Relaxed structures: P4/nmm ThOTe(001) on P63/mmc Li3P(10-11)

4 cells of ThOTe(001) on 2 of Li3P(10-11), with [100] along [1-210]; the film is strained by +2.2% and +1.4% in the plane and −2.6% along its normal. The learned potential PET-MAD placed the film on the substrate, for up to three pairs of terminations. DFT then relaxed up to 6 Å on each side of the interface, with the rest of the substrate held and the rest of the film rigid, and the same atoms of each slab alone.

The interface (84 Li, 24 O, 28 P, 24 Te and 24 Th atoms), relaxed in r2SCAN+rVV10:
184
Lattice="4.221 0 0 0 16.7477 0 0 0 57.6" pbc="T T F"
Li 0.018 2.062 6.52
Li 2.129 10.436 6.52
Li 2.113 4.608 6.581
Li 0.003 12.982 6.581
Li 0.002 6.975 6.806
Li 2.112 15.349 6.806
P 2.112 8.241 7.421
P 0.001 16.615 7.421
P 0.003 4.347 7.727
P 2.113 12.721 7.727
Li 2.111 0.518 8.405
Li 0.001 8.892 8.405
Li 2.113 6.137 8.569
Li 0.003 14.511 8.569
Li 4.219 2.09 9.06
Li 2.109 10.464 9.06
Li 2.11 3.746 9.324
Li 4.22 12.12 9.324
Li 0 5.373 10.046
Li 2.11 13.747 10.046
Li 2.111 8.255 10.065
Li 0.001 16.629 10.065
P 2.111 1.581 10.614
P 0 9.955 10.614
P 2.11 5.986 11.134
P 0 14.359 11.134
Li 0 2.089 11.676
Li 0 7.668 11.678
Li 2.111 10.463 11.676
Li 2.111 16.042 11.678
Li 2.111 3.747 12.226
Li 0 12.121 12.226
Li 0 5.417 12.77
Li 2.111 13.79 12.77
Li 2.111 1.496 13.319
Li 2.111 7.074 13.32
Li 0 9.87 13.319
Li 0 15.448 13.32
P 0 3.153 13.869
P 2.111 11.527 13.869
P 0 7.606 14.417
P 2.111 15.98 14.417
Li 0 0.89 14.967
Li 2.111 3.685 14.965
Li 2.111 9.264 14.967
Li 0 12.059 14.965
Li 0 5.343 15.515
Li 2.111 13.717 15.515
Li 2.111 7.013 16.059
Li 0 15.386 16.059
Li 2.111 0.296 16.609
Li 0 3.091 16.607
Li 0 8.67 16.609
Li 2.111 11.465 16.607
P 2.111 4.749 17.158
P 0 13.123 17.158
P 0 0.828 17.706
P 2.111 9.202 17.706
Li 2.111 2.486 18.256
Li 0 5.281 18.254
Li 0 10.86 18.256
Li 2.111 13.655 18.254
Li 2.111 6.939 18.804
Li 0 15.312 18.804
Li 2.111 0.234 19.348
Li 0 8.608 19.348
Li 0 1.892 19.898
Li 2.111 4.687 19.896
Li 2.111 10.266 19.898
Li 0 13.061 19.896
P 0 6.345 20.446
P 2.111 14.719 20.446
P 2.111 2.424 20.994
P 0 10.798 20.994
Li 0 4.082 21.545
Li 2.111 6.877 21.543
Li 2.111 12.455 21.545
Li 0 15.251 21.543
Li 2.111 0.161 22.093
Li 0 8.534 22.093
Li 0 1.83 22.637
Li 2.111 10.204 22.637
Li 2.111 3.488 23.187
Li 0 6.283 23.185
Li 0 11.862 23.187
Li 2.111 14.657 23.185
P 2.155 7.954 23.719
P 4.181 16.332 23.72
P 2.128 12.375 24.247
P 4.205 4.002 24.258
Li 2.058 0.153 24.845
Li 2.084 5.694 24.828
Li 0.058 8.527 24.838
Li 0.029 14.075 24.816
Li 4.15 1.811 25.535
Li 2.189 10.182 25.522
Li 2.046 3.44 25.839
Li 0.068 11.814 25.813
Li 2.107 7.837 26.395
Li 0.004 16.218 26.404
Li 4.151 4.992 26.531
Li 2.183 13.371 26.509
P 1.926 1.199 27.095
P 0.204 9.578 27.075
P 2.039 5.647 27.432
P 0.074 14.015 27.398
Li 0.008 7.04 28.078
Li 2.11 15.409 28.087
Li 3.978 1.212 28.424
Li 1.857 3.436 28.417
Li 2.38 9.577 28.4
Li 0.265 11.806 28.363
Te 3.424 3.302 30.707
Te 3.134 11.672 30.74
Te 3.292 15.918 30.748
Te 3.265 7.555 30.756
Th 1.2 1.23 32.347
Th 1.194 5.439 32.292
Th 1.144 13.812 32.31
Th 1.139 9.603 32.365
O 3.297 1.25 33.537
O 1.214 3.345 33.492
O 3.299 5.417 33.485
O 1.173 7.503 33.522
O 3.264 9.618 33.549
O 1.127 11.721 33.509
O 3.262 13.798 33.495
O 1.167 15.885 33.521
Th 3.292 3.34 34.796
Th 3.281 7.511 34.806
Th 3.269 11.714 34.807
Th 3.281 15.893 34.806
Te 1.171 1.24 36.203
Te 1.171 5.428 36.203
Te 1.171 9.614 36.203
Te 1.171 13.801 36.203
Te 3.281 3.334 38.263
Te 3.281 7.521 38.263
Te 3.281 11.708 38.263
Te 3.281 15.895 38.263
Th 1.171 1.24 39.715
Th 1.171 5.427 39.715
Th 1.171 9.614 39.715
Th 1.171 13.801 39.715
O 3.281 1.24 40.968
O 1.171 3.334 40.963
O 3.281 5.427 40.968
O 1.171 7.521 40.963
O 3.281 9.614 40.968
O 1.171 11.707 40.963
O 3.281 13.801 40.968
O 1.171 15.894 40.963
Th 3.281 3.333 42.215
Th 3.281 7.52 42.215
Th 3.281 11.707 42.215
Th 3.281 15.894 42.215
Te 1.171 1.24 43.667
Te 1.171 5.428 43.667
Te 1.171 9.614 43.667
Te 1.171 13.801 43.667
Te 3.281 3.334 45.727
Te 3.281 7.521 45.727
Te 3.281 11.708 45.727
Te 3.281 15.895 45.727
Th 1.168 1.241 47.156
Th 1.168 5.428 47.156
Th 1.168 9.615 47.156
Th 1.168 13.802 47.156
O 3.28 1.24 48.39
O 1.169 3.334 48.383
O 3.28 5.426 48.39
O 1.169 7.521 48.383
O 3.28 9.614 48.39
O 1.169 11.708 48.383
O 3.28 13.8 48.39
O 1.169 15.895 48.383
Th 3.277 3.333 49.584
Th 3.277 7.52 49.584
Th 3.277 11.707 49.584
Th 3.277 15.894 49.584
Te 1.167 1.241 51.106
Te 1.167 5.428 51.106
Te 1.167 9.615 51.106
Te 1.167 13.802 51.106

The strained slab of P4/nmm ThOTe(001) alone (24 O, 24 Te and 24 Th atoms), relaxed in r2SCAN+rVV10:
72
Lattice="4.221 0 0 0 16.7477 0 0 0 33.6" pbc="T T F"
Te 3.29 3.339 6.568
Te 3.29 7.526 6.568
Te 3.29 11.713 6.568
Te 3.29 15.899 6.568
Th 1.179 1.246 8.121
Th 1.179 5.432 8.121
Th 1.179 9.619 8.121
Th 1.179 13.806 8.121
O 1.18 3.338 9.349
O 1.18 7.525 9.349
O 1.18 11.712 9.349
O 1.18 15.899 9.349
O 3.291 1.245 9.355
O 3.291 5.432 9.355
O 3.291 9.619 9.355
O 3.291 13.806 9.355
Th 3.291 3.339 10.59
Th 3.291 7.526 10.59
Th 3.291 11.713 10.59
Th 3.291 15.899 10.59
Te 1.18 1.245 12.039
Te 1.18 5.432 12.039
Te 1.18 9.619 12.039
Te 1.18 13.806 12.039
Te 3.291 3.339 14.099
Te 3.291 7.526 14.099
Te 3.291 11.713 14.099
Te 3.291 15.899 14.099
Th 1.181 1.245 15.551
Th 1.181 5.432 15.551
Th 1.181 9.618 15.551
Th 1.181 13.805 15.551
O 3.291 1.245 16.804
O 1.18 3.338 16.798
O 3.291 5.432 16.804
O 1.18 7.525 16.798
O 3.291 9.619 16.804
O 1.18 11.712 16.798
O 3.291 13.806 16.804
O 1.18 15.899 16.798
Th 3.291 3.338 18.05
Th 3.291 7.525 18.05
Th 3.291 11.712 18.05
Th 3.291 15.899 18.05
Te 1.18 1.245 19.503
Te 1.18 5.432 19.503
Te 1.18 9.619 19.503
Te 1.18 13.806 19.503
Te 3.291 3.339 21.562
Te 3.291 7.526 21.562
Te 3.291 11.713 21.562
Te 3.291 15.899 21.562
Th 1.177 1.245 22.992
Th 1.177 5.432 22.992
Th 1.177 9.619 22.992
Th 1.177 13.806 22.992
O 3.29 1.244 24.226
O 1.179 3.338 24.218
O 3.29 5.431 24.226
O 1.179 7.525 24.218
O 3.29 9.618 24.226
O 1.179 11.712 24.218
O 3.29 13.805 24.226
O 1.179 15.899 24.218
Th 3.287 3.338 25.42
Th 3.287 7.525 25.42
Th 3.287 11.712 25.42
Th 3.287 15.898 25.42
Te 1.176 1.246 26.942
Te 1.176 5.433 26.942
Te 1.176 9.62 26.942
Te 1.176 13.807 26.942

The interface (84 Li, 24 O, 28 P, 24 Te and 24 Th atoms), relaxed in r2SCAN+rVV10:
184
Lattice="4.221 0 0 0 16.7477 0 0 0 60.48" pbc="T T F"
Li 2.108 0.769 7.742
Li 4.218 9.143 7.742
Li 2.116 4.086 8.321
Li 0 6.599 8.343
Li 0.006 12.459 8.321
Li 2.111 14.973 8.343
P 2.111 8.239 8.779
P 0.001 16.613 8.779
P 0.004 4.418 9.432
P 2.114 12.792 9.432
Li 2.113 6.069 10.055
Li 0.002 14.443 10.055
Li 2.11 0.161 10.153
Li 0.001 2.054 10.198
Li 4.221 8.535 10.153
Li 2.111 10.428 10.198
Li 2.111 3.746 11.027
Li 0 12.12 11.027
Li 0.002 5.407 11.65
Li 2.11 8.325 11.689
Li 2.113 13.781 11.65
Li 0 16.699 11.689
P 2.111 1.513 12.153
P 0.001 9.887 12.153
P 2.112 6.003 12.705
P 0.001 14.377 12.705
Li 0 2.089 13.233
Li 0 7.668 13.235
Li 2.111 10.463 13.233
Li 2.111 16.042 13.235
Li 2.111 3.747 13.783
Li 0 12.121 13.783
Li 0 5.417 14.327
Li 2.111 13.79 14.327
Li 2.111 1.496 14.876
Li 2.111 7.074 14.877
Li 0 9.87 14.876
Li 0 15.448 14.877
P 0 3.153 15.426
P 2.111 11.527 15.426
P 0 7.606 15.974
P 2.111 15.98 15.974
Li 0 0.89 16.524
Li 2.111 3.685 16.522
Li 2.111 9.264 16.524
Li 0 12.059 16.522
Li 0 5.343 17.072
Li 2.111 13.717 17.072
Li 2.111 7.013 17.616
Li 0 15.386 17.616
Li 2.111 0.296 18.166
Li 0 3.091 18.164
Li 0 8.67 18.166
Li 2.111 11.465 18.164
P 2.111 4.749 18.714
P 0 13.123 18.714
P 0 0.828 19.263
P 2.111 9.202 19.263
Li 2.111 2.486 19.813
Li 0 5.281 19.811
Li 0 10.86 19.813
Li 2.111 13.655 19.811
Li 2.111 6.939 20.361
Li 0 15.312 20.361
Li 2.111 0.234 20.905
Li 0 8.608 20.905
Li 0 1.892 21.455
Li 2.111 4.687 21.453
Li 2.111 10.266 21.455
Li 0 13.061 21.453
P 0 6.345 22.003
P 2.111 14.719 22.003
P 2.111 2.424 22.551
P 0 10.798 22.551
Li 0 4.082 23.101
Li 2.111 6.877 23.1
Li 2.111 12.455 23.101
Li 0 15.251 23.1
Li 2.111 0.161 23.65
Li 0 8.534 23.65
Li 0 1.83 24.194
Li 2.111 10.204 24.194
Li 2.111 3.488 24.744
Li 0 6.283 24.742
Li 0 11.862 24.744
Li 2.111 14.657 24.742
P 2.13 7.94 25.261
P 4.197 16.314 25.26
P 4.202 4.05 25.809
P 2.129 12.423 25.81
Li 2.078 0.136 26.347
Li 2.032 5.622 26.316
Li 0.026 8.507 26.349
Li 0.076 13.995 26.319
Li 4.152 1.818 26.987
Li 2.173 10.189 26.985
Li 1.972 3.477 27.781
Li 0.131 11.848 27.783
Li 4.074 5.374 27.855
Li 2.254 13.736 27.861
Li 2.09 7.891 27.989
Li 0.013 16.263 27.983
P 2.032 1.128 28.536
P 0.068 9.499 28.539
P 1.914 5.663 29.107
P 0.191 14.038 29.109
Li 0.006 7.352 29.693
Li 2.092 15.729 29.685
Li 4.112 1.595 29.774
Li 2.208 9.979 29.773
Li 3.905 4.814 30.313
Li 2.422 13.206 30.328
Te 3.249 2.963 32.37
Te 3.203 7.186 32.431
Te 3.044 11.336 32.371
Te 3.087 15.561 32.43
Th 1.04 0.884 34.01
Th 1.069 5.079 33.989
Th 1.028 9.257 34.009
Th 0.998 13.452 33.987
O 3.151 0.908 35.192
O 1.081 2.987 35.173
O 3.176 5.064 35.175
O 1.07 7.165 35.196
O 3.14 9.282 35.193
O 0.989 11.362 35.173
O 3.114 13.439 35.174
O 0.998 15.539 35.196
Th 3.155 2.985 36.475
Th 3.153 7.167 36.469
Th 3.134 11.359 36.474
Th 3.136 15.54 36.469
Te 1.034 0.89 37.872
Te 1.034 5.077 37.872
Te 1.034 9.264 37.872
Te 1.034 13.45 37.872
Te 3.145 2.983 39.932
Te 3.145 7.17 39.932
Te 3.145 11.357 39.932
Te 3.145 15.544 39.932
Th 1.035 0.889 41.384
Th 1.035 5.076 41.384
Th 1.035 9.263 41.384
Th 1.035 13.45 41.384
O 3.145 0.889 42.637
O 1.034 2.983 42.631
O 3.145 5.076 42.637
O 1.034 7.17 42.631
O 3.145 9.263 42.637
O 1.034 11.357 42.631
O 3.145 13.45 42.637
O 1.034 15.543 42.631
Th 3.145 2.983 43.884
Th 3.145 7.17 43.884
Th 3.145 11.356 43.884
Th 3.145 15.543 43.884
Te 1.034 0.89 45.336
Te 1.034 5.077 45.336
Te 1.034 9.264 45.336
Te 1.034 13.45 45.336
Te 3.145 2.983 47.396
Te 3.145 7.17 47.396
Te 3.145 11.357 47.396
Te 3.145 15.544 47.396
Th 1.032 0.89 48.825
Th 1.032 5.077 48.825
Th 1.032 9.264 48.825
Th 1.032 13.451 48.825
O 3.144 0.889 50.059
O 1.033 2.983 50.052
O 3.144 5.076 50.059
O 1.033 7.17 50.052
O 3.144 9.263 50.059
O 1.033 11.357 50.052
O 3.144 13.45 50.059
O 1.033 15.544 50.052
Th 3.141 2.982 51.253
Th 3.141 7.169 51.253
Th 3.141 11.356 51.253
Th 3.141 15.543 51.253
Te 1.03 0.89 52.775
Te 1.03 5.077 52.775
Te 1.03 9.264 52.775
Te 1.03 13.451 52.775

The interface (84 Li, 24 O, 28 P, 24 Te and 24 Th atoms), relaxed in r2SCAN+rVV10:
184
Lattice="4.221 0 0 0 16.7477 0 0 0 60.48" pbc="T T F"
Li 2.114 3.726 6.837
Li 0.004 12.1 6.837
P 0.004 4.388 7.931
P 2.115 12.762 7.931
Li 2.113 5.852 8.321
Li 0.003 14.226 8.321
Li 0.001 2.204 9.041
Li 2.111 10.577 9.041
Li 2.113 3.763 9.566
Li 0.002 12.137 9.566
Li 0.002 5.482 10.069
Li 2.113 13.855 10.069
Li 2.111 8.318 10.358
Li 0 16.692 10.358
P 2.112 1.46 10.572
P 0.001 9.834 10.572
P 2.112 5.999 11.178
P 0.001 14.373 11.178
Li 4.22 2.135 11.703
Li 2.11 10.509 11.703
Li 0.001 7.628 11.754
Li 2.111 16.002 11.754
Li 2.111 3.743 12.289
Li 0 12.117 12.289
Li 0 5.41 12.809
Li 2.11 13.784 12.809
Li 2.111 1.496 13.352
Li 2.111 7.074 13.354
Li 0 9.87 13.352
Li 0 15.448 13.354
P 0 3.153 13.902
P 2.111 11.527 13.902
P 0 7.606 14.45
P 2.111 15.98 14.45
Li 0 0.89 15
Li 2.111 3.685 14.998
Li 2.111 9.264 15
Li 0 12.059 14.998
Li 0 5.343 15.548
Li 2.111 13.717 15.548
Li 2.111 7.013 16.092
Li 0 15.386 16.092
Li 2.111 0.296 16.642
Li 0 3.091 16.64
Li 0 8.67 16.642
Li 2.111 11.465 16.64
P 2.111 4.749 17.191
P 0 13.123 17.191
P 0 0.828 17.739
P 2.111 9.202 17.739
Li 2.111 2.486 18.289
Li 0 5.281 18.287
Li 0 10.86 18.289
Li 2.111 13.655 18.287
Li 2.111 6.939 18.837
Li 0 15.312 18.837
Li 2.111 0.234 19.381
Li 0 8.608 19.381
Li 0 1.892 19.931
Li 2.111 4.687 19.929
Li 2.111 10.266 19.931
Li 0 13.061 19.929
P 0 6.345 20.48
P 2.111 14.719 20.48
P 2.111 2.424 21.028
P 0 10.798 21.028
Li 0 4.082 21.578
Li 2.111 6.877 21.576
Li 2.111 12.455 21.578
Li 0 15.251 21.576
Li 2.111 0.161 22.126
Li 0 8.534 22.126
Li 0 1.83 22.67
Li 2.111 10.204 22.67
Li 2.111 3.488 23.22
Li 0 6.283 23.218
Li 0 11.862 23.22
Li 2.111 14.657 23.218
P 2.111 7.941 23.768
P 0 16.314 23.768
P 0 4.02 24.316
P 2.111 12.393 24.316
Li 2.111 0.099 24.865
Li 2.111 5.677 24.867
Li 0 8.473 24.865
Li 0 14.051 24.867
Li 0.025 1.776 25.493
Li 2.086 10.149 25.496
Li 2.144 3.418 25.943
Li 4.188 11.791 25.943
Li 0.034 5.086 26.502
Li 2.117 7.886 26.472
Li 2.077 13.468 26.494
Li 4.215 16.26 26.471
P 2.195 1.155 27.039
P 4.141 9.528 27.038
P 2.168 5.662 27.682
P 4.164 14.038 27.681
Li 4.212 7.278 28.004
Li 2.119 15.654 28.006
Li 0.13 1.482 28.365
Li 1.987 9.852 28.374
Li 2.218 3.215 28.608
Li 4.119 11.582 28.606
Li 0.162 4.931 29.077
Li 1.956 13.303 29.057
P 0.282 2.906 30.382
P 1.839 11.299 30.381
Li 2.374 1.527 30.665
Li 3.968 9.938 30.696
Li 3.967 12.516 31.034
Li 2.379 4.088 31.069
Te 3.108 1.045 33.37
Te 3.131 5.369 33.356
Te 3.217 9.419 33.374
Te 3.197 13.741 33.355
Th 1.02 3.199 34.832
Th 1.085 11.574 34.833
Th 1.059 7.396 34.949
Th 1.047 15.771 34.947
O 1.015 1.132 36.108
O 3.142 3.202 36.074
O 1.027 5.271 36.099
O 1.091 9.507 36.109
O 3.186 11.577 36.075
O 1.08 13.646 36.099
O 3.167 7.38 36.156
O 3.16 15.754 36.156
Th 3.153 1.125 37.362
Th 3.157 5.279 37.36
Th 3.174 9.5 37.362
Th 3.171 13.654 37.36
Te 1.054 3.202 38.794
Te 1.054 7.389 38.794
Te 1.054 11.576 38.794
Te 1.054 15.763 38.794
Te 3.165 1.109 40.854
Te 3.165 5.296 40.854
Te 3.165 9.483 40.854
Te 3.165 13.67 40.854
Th 1.054 3.202 42.306
Th 1.054 7.389 42.306
Th 1.054 11.576 42.306
Th 1.054 15.763 42.306
O 1.054 1.108 43.553
O 3.164 3.202 43.559
O 1.054 5.295 43.553
O 3.164 7.389 43.559
O 1.054 9.482 43.553
O 3.164 11.576 43.559
O 1.054 13.669 43.553
O 3.164 15.763 43.559
Th 3.165 1.108 44.805
Th 3.165 5.295 44.805
Th 3.165 9.482 44.805
Th 3.165 13.669 44.805
Te 1.054 3.202 46.258
Te 1.054 7.389 46.258
Te 1.054 11.576 46.258
Te 1.054 15.763 46.258
Te 3.165 1.109 48.318
Te 3.165 5.296 48.318
Te 3.165 9.483 48.318
Te 3.165 13.67 48.318
Th 1.051 3.203 49.747
Th 1.051 7.389 49.747
Th 1.051 11.576 49.747
Th 1.051 15.763 49.747
O 1.053 1.109 50.973
O 3.163 3.201 50.981
O 1.053 5.296 50.973
O 3.163 7.388 50.981
O 1.053 9.483 50.973
O 3.163 11.575 50.981
O 1.053 13.669 50.973
O 3.163 15.762 50.981
Th 3.16 1.108 52.175
Th 3.16 5.295 52.175
Th 3.16 9.482 52.175
Th 3.16 13.669 52.175
Te 1.05 3.203 53.697
Te 1.05 7.39 53.697
Te 1.05 11.577 53.697
Te 1.05 15.764 53.697
